Relaxed structures from a DFT study of these cases:
- the reaction Zn(tfac)* + F* + Htfac(g) → Zn(tfac)2* + HF(g) (tfac = trifluoroacetylacetonate) at a top Zn atom (originally bonded to 4 F and 1 O) on fluorinated wurtzite ZnO(10-10), with 11.9 F per nm²
- the reaction Zn(tfac)2* → Zn vacancy + Zn(tfac)2(g) (tfac = trifluoroacetylacetonate) at a top Zn atom (originally bonded to 4 F and 1 O) on fluorinated wurtzite ZnO(10-10), with 11.9 F per nm²
- the reaction Zn* + 2 F* → Zn vacancy + ZnF2(g) at a top Zn atom (originally bonded to 4 F and 1 O) on fluorinated wurtzite ZnO(10-10), with 11.9 F per nm²
- the reaction Zn* + 2 F* + 2 Htfac(g) → Zn vacancy + Zn(tfac)2(g) + 2 HF(g) (tfac = trifluoroacetylacetonate) at a top Zn atom (originally bonded to 4 F and 1 O) on fluorinated wurtzite ZnO(10-10), with 11.9 F per nm²
- a top Zn atom (originally bonded to 4 F and 1 O) carrying 1 tfac (the surface has 1 F fewer; tfac = trifluoroacetylacetonate) on fluorinated wurtzite ZnO(10-10), with 11.9 F per nm²
- a top Zn atom (originally bonded to 4 F and 1 O) carrying 2 tfac (the surface has 2 F fewer; tfac = trifluoroacetylacetonate) on fluorinated wurtzite ZnO(10-10), with 11.9 F per nm²

They can include metastable forms and reference structures, such as a clean host or a free molecule. Learned potentials proposed many of the starting structures, and made any amorphous part.

A slab (C10F36H8O52Zn64), relaxed in r2SCAN+rVV10 with the first 72 atoms held:
170
Lattice="12.232 0 0 -5.4269 10.9622 0 0 0 32.5" pbc="T T F"
F 7.604 2.604 6
F 3.189 5.344 6
F -1.225 8.085 6
F 6.592 10.825 6
F 5.708 0.108 6.566
F 1.293 2.848 6.566
F 9.11 5.589 6.566
F 4.696 8.329 6.566
Zn 0.763 1.065 7.164
Zn 8.58 3.806 7.164
Zn 4.166 6.546 7.164
Zn -0.249 9.287 7.164
Zn 6.806 1.475 7.353
Zn 2.391 4.216 7.353
Zn -2.023 6.957 7.353
Zn 5.794 9.697 7.353
O 2.419 0.333 7.753
O 10.237 3.073 7.753
O 5.822 5.814 7.753
O 1.407 8.554 7.753
F 8.484 0.379 7.923
F 4.069 3.119 7.923
F -0.345 5.86 7.923
F 7.472 8.6 7.923
O 11.643 0.29 8.563
Zn 10.093 1.431 8.645
O 7.228 3.031 8.563
Zn 5.678 4.171 8.645
O 2.813 5.771 8.563
Zn 1.264 6.912 8.645
O -1.601 8.512 8.563
Zn -3.151 9.652 8.645
Zn 3.641 1.34 8.679
Zn -0.774 4.081 8.679
Zn 7.043 6.822 8.679
Zn 2.629 9.562 8.679
F 5.519 0.695 8.988
F 1.105 3.436 8.988
F 8.922 6.176 8.988
F 4.507 8.917 8.988
Zn 12.2 0.006 10.413
Zn 7.785 2.747 10.413
Zn 3.371 5.487 10.413
Zn -1.044 8.228 10.413
O 9.46 1.704 10.505
O 5.045 4.444 10.505
O 0.63 7.185 10.505
O -3.784 9.925 10.505
O 3.331 1.725 10.573
O -1.083 4.466 10.573
O 6.734 7.206 10.573
O 2.319 9.947 10.573
Zn 6.114 0.017 10.766
Zn 1.699 2.757 10.766
Zn -2.716 5.498 10.766
Zn 5.102 8.238 10.766
Zn 9.171 0.023 11.44
Zn 10.832 2.724 11.447
Zn 4.756 2.763 11.44
Zn 0.342 5.504 11.44
Zn 6.417 5.465 11.447
Zn -4.073 8.244 11.44
Zn 2.002 8.205 11.447
Zn -2.412 10.946 11.447
O 0.27 1.677 11.48
O 6.446 1.766 11.519
O 8.087 4.417 11.48
O 2.031 4.507 11.519
O -2.384 7.247 11.519
O 3.673 7.158 11.48
O -0.742 9.898 11.48
O 5.433 9.988 11.519
O 2.47 0.276 13.345
O 8.653 0.385 13.31
Zn 0.79 1.325 13.345
O 4.232 3.128 13.306
Zn 8.622 4.06 13.349
O -0.161 5.872 13.326
Zn 4.241 6.812 13.322
O 1.453 8.529 13.327
O 7.689 8.574 13.333
Zn 6.972 1.388 13.363
O 10.312 3.03 13.36
Zn 2.563 4.161 13.369
O 5.924 5.79 13.355
Zn -1.839 6.909 13.391
Zn -0.239 9.546 13.356
Zn 6.026 9.618 13.355
Zn 2.89 9.599 14.028
Zn 3.887 1.384 14.051
Zn -0.518 4.139 14.094
Zn 7.423 6.793 14.091
O 4.541 8.585 14.149
O 5.531 0.345 14.212
O 1.126 3.089 14.177
O 9.051 5.755 14.25
O 11.649 0.335 14.309
O 7.239 3.058 14.276
O 2.834 5.861 14.266
Zn 9.976 1.371 14.428
Zn 5.592 4.108 14.394
Zn 1.151 6.882 14.421
O -1.531 8.546 14.401
Zn -3.219 9.575 14.463
F 6.746 7.56 15.807
F 3.239 1.953 15.854
F 2.252 10.125 15.865
F -0.954 4.77 15.987
Zn 4.885 8.225 16.007
Zn 1.395 2.738 16.076
Zn 3.458 5.586 16.087
Zn 0.378 10.921 16.088
Zn 0.046 0.125 16.167
Zn 7.803 2.843 16.159
O 4.917 4.349 16.209
Zn 9.355 5.385 16.225
O 9.295 1.641 16.256
O 0.721 7.181 16.314
Zn -0.94 8.212 16.324
O -3.841 9.967 16.286
F -2.783 7.325 16.6
O 7.747 4.615 16.742
F 1.936 4.485 16.77
F 5.264 9.974 16.848
F 6.22 1.737 16.901
O 0.036 1.837 16.918
O 3.783 7.18 17.032
O -0.804 9.933 17.08
Zn 9.003 0.073 17.418
Zn 4.538 2.849 17.444
Zn 7.912 8.359 17.424
Zn 6.18 5.316 17.518
Zn 2.104 7.997 17.502
Zn 0.317 5.606 17.595
Zn 10.666 2.464 17.656
Zn -2.458 10.654 17.663
O 10.015 4.233 18.212
F 3.476 1.493 18.308
F 6.764 7.032 18.269
F 2.567 9.682 18.328
O -1.047 6.816 18.411
F 9.933 1.056 18.812
F 5.334 4.058 18.782
F -3.399 9.361 18.808
O 0.319 4.058 18.87
O 1.69 6.537 18.862
H 7.77 3.275 19.317
C 9.464 4.539 19.332
H 4.261 7.035 19.424
C -1.672 6.76 19.508
F 0.862 1.496 19.658
C 2.463 5.975 19.719
C 1.197 3.849 19.757
F -0.841 8.961 19.91
C 8.588 3.536 19.997
C -2.551 5.78 19.952
H 9.149 2.617 20.184
C 2.249 4.662 20.164
C 3.59 6.784 20.253
C 0.969 2.524 20.506
C -1.298 7.866 20.513
H 3.202 7.731 20.638
H 8.165 3.909 20.927
H 2.92 4.273 20.913
H 9.197 5.951 20.902
H 4.147 6.262 21.026
F -0.198 2.611 21.178
F -0.29 7.387 21.286
F -2.299 8.203 21.327
F 1.929 2.239 21.388

A slab (C10F36H8O52Zn64), relaxed in r2SCAN+rVV10 with the first 72 atoms held:
170
Lattice="12.232 0 0 -5.4269 10.9622 0 0 0 32.5" pbc="T T F"
F 7.604 2.604 6
F 3.189 5.344 6
F -1.225 8.085 6
F 6.592 10.825 6
F 5.708 0.108 6.566
F 1.293 2.848 6.566
F 9.11 5.589 6.566
F 4.696 8.329 6.566
Zn 0.763 1.065 7.164
Zn 8.58 3.806 7.164
Zn 4.166 6.546 7.164
Zn -0.249 9.287 7.164
Zn 6.806 1.475 7.353
Zn 2.391 4.216 7.353
Zn -2.023 6.957 7.353
Zn 5.794 9.697 7.353
O 2.419 0.333 7.753
O 10.237 3.073 7.753
O 5.822 5.814 7.753
O 1.407 8.554 7.753
F 8.484 0.379 7.923
F 4.069 3.119 7.923
F -0.345 5.86 7.923
F 7.472 8.6 7.923
O 11.643 0.29 8.563
Zn 10.093 1.431 8.645
O 7.228 3.031 8.563
Zn 5.678 4.171 8.645
O 2.813 5.771 8.563
Zn 1.264 6.912 8.645
O -1.601 8.512 8.563
Zn -3.151 9.652 8.645
Zn 3.641 1.34 8.679
Zn -0.774 4.081 8.679
Zn 7.043 6.822 8.679
Zn 2.629 9.562 8.679
F 5.519 0.695 8.988
F 1.105 3.436 8.988
F 8.922 6.176 8.988
F 4.507 8.917 8.988
Zn 12.2 0.006 10.413
Zn 7.785 2.747 10.413
Zn 3.371 5.487 10.413
Zn -1.044 8.228 10.413
O 9.46 1.704 10.505
O 5.045 4.444 10.505
O 0.63 7.185 10.505
O -3.784 9.925 10.505
O 3.331 1.725 10.573
O -1.083 4.466 10.573
O 6.734 7.206 10.573
O 2.319 9.947 10.573
Zn 6.114 0.017 10.766
Zn 1.699 2.757 10.766
Zn -2.716 5.498 10.766
Zn 5.102 8.238 10.766
Zn 9.171 0.023 11.44
Zn 10.832 2.724 11.447
Zn 4.756 2.763 11.44
Zn 0.342 5.504 11.44
Zn 6.417 5.465 11.447
Zn -4.073 8.244 11.44
Zn 2.002 8.205 11.447
Zn -2.412 10.946 11.447
O 0.27 1.677 11.48
O 6.446 1.766 11.519
O 8.087 4.417 11.48
O 2.031 4.507 11.519
O -2.384 7.247 11.519
O 3.673 7.158 11.48
O -0.742 9.898 11.48
O 5.433 9.988 11.519
O 2.471 0.276 13.345
O 8.653 0.385 13.31
Zn 0.791 1.325 13.344
O 4.233 3.129 13.306
Zn 8.622 4.059 13.35
O -0.16 5.871 13.327
Zn 4.239 6.812 13.323
O 1.453 8.526 13.329
O 7.689 8.576 13.332
Zn 6.973 1.389 13.363
O 10.312 3.03 13.361
Zn 2.563 4.162 13.369
O 5.922 5.79 13.354
Zn -1.838 6.909 13.391
Zn -0.238 9.544 13.356
Zn 6.026 9.619 13.354
Zn 3.889 1.383 14.048
Zn 2.889 9.598 14.028
Zn -0.517 4.138 14.096
Zn 7.42 6.796 14.085
O 4.542 8.586 14.149
O 5.532 0.344 14.21
O 1.128 3.089 14.175
O 9.047 5.757 14.246
O 11.649 0.334 14.307
O 7.239 3.059 14.28
O 2.835 5.86 14.268
Zn 9.978 1.37 14.429
Zn 5.59 4.108 14.396
Zn 1.151 6.88 14.427
O -1.53 8.545 14.402
Zn -3.216 9.575 14.461
F 6.747 7.553 15.808
F 3.246 1.96 15.851
F 2.25 10.121 15.865
F -0.956 4.772 15.988
Zn 4.887 8.225 16.006
Zn 1.4 2.739 16.073
Zn 3.462 5.587 16.09
Zn 0.377 10.919 16.087
Zn 0.047 0.124 16.165
Zn 7.804 2.835 16.161
O 4.924 4.353 16.214
Zn 9.357 5.385 16.217
O 9.297 1.633 16.258
O 0.719 7.175 16.32
Zn -0.938 8.21 16.329
O -3.842 9.964 16.284
F -2.776 7.321 16.606
F 1.933 4.488 16.765
O 7.768 4.601 16.763
F 6.216 1.735 16.9
O 0.033 1.84 16.907
F 5.269 9.972 16.852
O 3.78 7.185 17.028
O -0.809 9.935 17.078
Zn 9.003 0.067 17.419
Zn 4.538 2.848 17.447
Zn 7.913 8.357 17.422
Zn 6.195 5.307 17.521
Zn 2.099 7.994 17.505
Zn 0.317 5.596 17.615
Zn 10.666 2.459 17.659
Zn -2.463 10.655 17.662
O 10.049 4.231 18.231
F 3.456 1.5 18.305
F 6.771 7.025 18.269
F 2.564 9.679 18.329
O -1.03 6.824 18.426
F 9.931 1.051 18.813
F 5.355 4.042 18.784
F -3.407 9.365 18.806
O 0.353 4.041 18.89
O 1.703 6.531 18.868
H 7.792 3.278 19.331
C 9.487 4.539 19.345
H 4.281 7.059 19.394
C -1.668 6.77 19.516
F 0.803 1.487 19.649
C 1.268 3.823 19.736
C 2.504 5.965 19.697
F -0.856 8.98 19.91
C 8.612 3.535 20.01
C -2.542 5.786 19.958
C 2.327 4.639 20.117
H 9.171 2.614 20.192
C 3.626 6.785 20.227
C 1.081 2.49 20.486
C -1.318 7.889 20.516
H 3.228 7.718 20.634
H 3.031 4.243 20.832
H 8.192 3.906 20.941
H 9.196 5.959 20.903
H 4.202 6.259 20.985
F 2.143 2.141 21.217
F 0.029 2.618 21.322
F -0.321 7.423 21.311
F -2.335 8.229 21.31

A slab (C10F36H8O52Zn64), relaxed in r2SCAN+rVV10 with the first 72 atoms held:
170
Lattice="12.232 0 0 -5.4269 10.9622 0 0 0 32.5" pbc="T T F"
F 7.604 2.604 6
F 3.189 5.344 6
F -1.225 8.085 6
F 6.592 10.825 6
F 5.708 0.108 6.566
F 1.293 2.848 6.566
F 9.11 5.589 6.566
F 4.696 8.329 6.566
Zn 0.763 1.065 7.164
Zn 8.58 3.806 7.164
Zn 4.166 6.546 7.164
Zn -0.249 9.287 7.164
Zn 6.806 1.475 7.353
Zn 2.391 4.216 7.353
Zn -2.023 6.957 7.353
Zn 5.794 9.697 7.353
O 2.419 0.333 7.753
O 10.237 3.073 7.753
O 5.822 5.814 7.753
O 1.407 8.554 7.753
F 8.484 0.379 7.923
F 4.069 3.119 7.923
F -0.345 5.86 7.923
F 7.472 8.6 7.923
O 11.643 0.29 8.563
Zn 10.093 1.431 8.645
O 7.228 3.031 8.563
Zn 5.678 4.171 8.645
O 2.813 5.771 8.563
Zn 1.264 6.912 8.645
O -1.601 8.512 8.563
Zn -3.151 9.652 8.645
Zn 3.641 1.34 8.679
Zn -0.774 4.081 8.679
Zn 7.043 6.822 8.679
Zn 2.629 9.562 8.679
F 5.519 0.695 8.988
F 1.105 3.436 8.988
F 8.922 6.176 8.988
F 4.507 8.917 8.988
Zn 12.2 0.006 10.413
Zn 7.785 2.747 10.413
Zn 3.371 5.487 10.413
Zn -1.044 8.228 10.413
O 9.46 1.704 10.505
O 5.045 4.444 10.505
O 0.63 7.185 10.505
O -3.784 9.925 10.505
O 3.331 1.725 10.573
O -1.083 4.466 10.573
O 6.734 7.206 10.573
O 2.319 9.947 10.573
Zn 6.114 0.017 10.766
Zn 1.699 2.757 10.766
Zn -2.716 5.498 10.766
Zn 5.102 8.238 10.766
Zn 9.171 0.023 11.44
Zn 10.832 2.724 11.447
Zn 4.756 2.763 11.44
Zn 0.342 5.504 11.44
Zn 6.417 5.465 11.447
Zn -4.073 8.244 11.44
Zn 2.002 8.205 11.447
Zn -2.412 10.946 11.447
O 0.27 1.677 11.48
O 6.446 1.766 11.519
O 8.087 4.417 11.48
O 2.031 4.507 11.519
O -2.384 7.247 11.519
O 3.673 7.158 11.48
O -0.742 9.898 11.48
O 5.433 9.988 11.519
O 2.47 0.281 13.34
O 8.648 0.385 13.311
Zn 0.786 1.327 13.344
O 4.238 3.127 13.307
O -0.16 5.87 13.327
Zn 4.239 6.808 13.321
O 1.454 8.524 13.329
O 7.684 8.577 13.328
Zn 6.969 1.392 13.371
O 10.312 3.028 13.364
Zn 8.621 4.055 13.351
Zn 2.569 4.162 13.366
O 5.922 5.787 13.354
Zn -1.833 6.914 13.388
Zn -0.232 9.546 13.355
Zn 6.02 9.62 13.354
Zn 3.892 1.382 14.046
Zn 2.885 9.601 14.033
Zn -0.519 4.138 14.098
Zn 7.418 6.796 14.084
O 4.536 8.583 14.142
O 5.532 0.34 14.225
O 1.13 3.092 14.171
O 9.048 5.762 14.233
O 11.638 0.34 14.299
O 7.254 3.052 14.299
O 2.833 5.86 14.268
Zn 9.962 1.374 14.442
Zn 5.605 4.101 14.397
Zn 1.15 6.879 14.427
O -1.525 8.551 14.405
Zn -3.215 9.574 14.441
F 6.745 7.563 15.8
F 3.246 1.934 15.853
F 2.24 10.108 15.874
F -0.964 4.778 15.99
Zn 4.88 8.215 15.997
Zn 0.036 0.121 16.149
Zn 1.412 2.74 16.064
Zn 3.469 5.577 16.086
Zn 0.367 10.913 16.106
Zn 7.813 2.848 16.202
O 4.93 4.349 16.205
Zn 9.355 5.402 16.199
O 9.294 1.625 16.28
O 0.709 7.176 16.32
Zn -0.946 8.217 16.333
O -3.837 9.976 16.258
F -2.794 7.344 16.588
O 7.762 4.636 16.749
F 1.929 4.491 16.766
F 5.268 9.96 16.828
F 6.202 1.741 16.895
O 0.065 1.827 16.907
O 3.775 7.178 17.025
O -0.808 9.929 17.128
Zn 9.004 0.056 17.441
Zn 7.905 8.384 17.41
Zn 4.545 2.866 17.458
Zn 6.194 5.322 17.533
Zn 2.096 7.99 17.49
Zn 0.312 5.591 17.61
Zn -2.483 10.699 17.611
Zn 10.698 2.394 17.689
O 10.027 4.148 18.233
F 3.459 1.517 18.307
F 6.772 7.055 18.267
F 2.547 9.67 18.337
O -1.092 6.758 18.395
F 10.041 0.945 18.808
F 5.263 4.129 18.783
F -3.445 9.438 18.788
O 0.349 4.035 18.894
O 1.681 6.541 18.879
F 7.933 2.728 19.126
C 9.466 4.542 19.311
H 4.279 7.05 19.34
C -1.717 6.788 19.496
F 0.803 1.48 19.648
C 1.276 3.816 19.726
C 2.505 5.964 19.681
H -1.063 8.787 19.827
C -2.595 5.763 19.928
C 8.544 3.533 20.018
C 2.335 4.637 20.098
C 3.645 6.774 20.189
C -1.478 7.957 20.395
C 1.113 2.48 20.477
H 3.267 7.709 20.612
F 7.588 4.136 20.734
F 9.254 2.759 20.848
H 3.058 4.238 20.792
H 9.085 5.94 20.839
H 4.238 6.238 20.924
H -2.385 8.268 20.911
F 2.204 2.126 21.165
H -0.746 7.65 21.151
F 0.098 2.609 21.354
